Relaxed crystal structures

HfZr4O (C2/c), relaxed in r2SCAN+rVV10:
{"group": "C2/c", "cell": {"a": 14.192, "b": 5.637, "c": 6.063, "beta": 104.63}, "sites": [["Hf", "4e", 0, 0.0854, 0.25], ["Zr", "8f", 0.0994, 0.4113, 0.9483], ["Zr", "8f", 0.202, 0.079, 0.6529], ["O", "4c", 0.25, 0.25, 0]]}

HfZr3 (P63/mmc), relaxed in r2SCAN+rVV10:
{"group": "P6_3/mmc", "cell": {"a": 6.447, "c": 5.109}, "sites": [["Hf", "2c", "1/3", "2/3", 0.25], ["Zr", "6h", 0.8327, 0.6654, 0.25]]}

Zr2O (P312), relaxed in r2SCAN+rVV10:
{"group": "P312", "cell": {"a": 5.639, "c": 10.392}, "sites": [["Zr", "6l", 0.0094, 0.3341, 0.8712], ["Zr", "6l", 0.3337, 0.0001, 0.3741], ["O", "1a", 0, 0, 0], ["O", "1b", 0, 0, 0.5], ["O", "1c", "1/3", "2/3", 0], ["O", "1f", "2/3", "1/3", 0.5], ["O", "2h", "1/3", "2/3", 0.2574]]}

Zr2Si (I4/mcm), relaxed in r2SCAN+rVV10:
{"group": "I4/mcm", "cell": {"a": 6.613, "c": 5.286}, "sites": [["Zr", "8h", 0.1574, 0.6574, 0], ["Si", "4a", 0, 0, 0.25]]}

Zr2Pd (I4/mcm), relaxed in r2SCAN+rVV10:
{"group": "I4/mcm", "cell": {"a": 6.661, "c": 5.396}, "sites": [["Zr", "8h", 0.158, 0.658, 0], ["Pd", "4a", 0, 0, 0.25]]}

Zr2Sn (I4/mcm), relaxed in r2SCAN+rVV10:
{"group": "I4/mcm", "cell": {"a": 6.908, "c": 5.706}, "sites": [["Zr", "8h", 0.1499, 0.6499, 0], ["Sn", "4a", 0, 0, 0.25]]}

Zr5Sn3O (P63/mcm), relaxed in r2SCAN+rVV10:
{"group": "P6_3/mcm", "cell": {"a": 8.424, "c": 5.732}, "sites": [["Zr", "4d", "1/3", "2/3", 0], ["Zr", "6g", 0.2303, 0, 0.25], ["Sn", "6g", 0.5976, 0, 0.25], ["O", "2b", 0, 0, 0]]}

Zr4Pd2O (Fd-3m), relaxed in r2SCAN+rVV10:
{"group": "Fd-3m", "origin": 2, "cell": {"a": 12.463}, "sites": [["Zr", "16c", 0, 0, 0], ["Zr", "48f", 0.4434, 0.125, 0.125], ["Pd", "32e", 0.2154, 0.2154, 0.2154], ["O", "16d", 0.5, 0.5, 0.5]]}

Zr4O (R-3), relaxed in r2SCAN+rVV10:
{"group": "R-3", "cell": {"a": 5.636, "c": 31.026}, "sites": [["Zr", "18f", 0.0009, 0.3304, 0.2076], ["Zr", "18f", 0.0016, 0.3423, 0.3747], ["O", "3a", 0, 0, 0], ["O", "6c", 0, 0, 0.25]]}

Zr3O (R-3c), relaxed in r2SCAN+rVV10:
{"group": "R-3c", "cell": {"a": 5.641, "c": 15.538}, "sites": [["Zr", "18e", 0.3415, 0, 0.25], ["O", "6b", 0, 0, 0]]}

HfZr (P-6m2), relaxed in r2SCAN+rVV10:
{"group": "P-6m2", "cell": {"a": 3.208, "c": 5.086}, "sites": [["Hf", "1a", 0, 0, 0], ["Zr", "1d", "1/3", "2/3", 0.5]]}

HfZr2Si2 (P4/mbm), relaxed in r2SCAN+rVV10:
{"group": "P4/mbm", "cell": {"a": 7.043, "c": 3.7}, "sites": [["Hf", "2a", 0, 0, 0], ["Zr", "4h", 0.1734, 0.6734, 0.5], ["Si", "4g", 0.3767, 0.8767, 0]]}
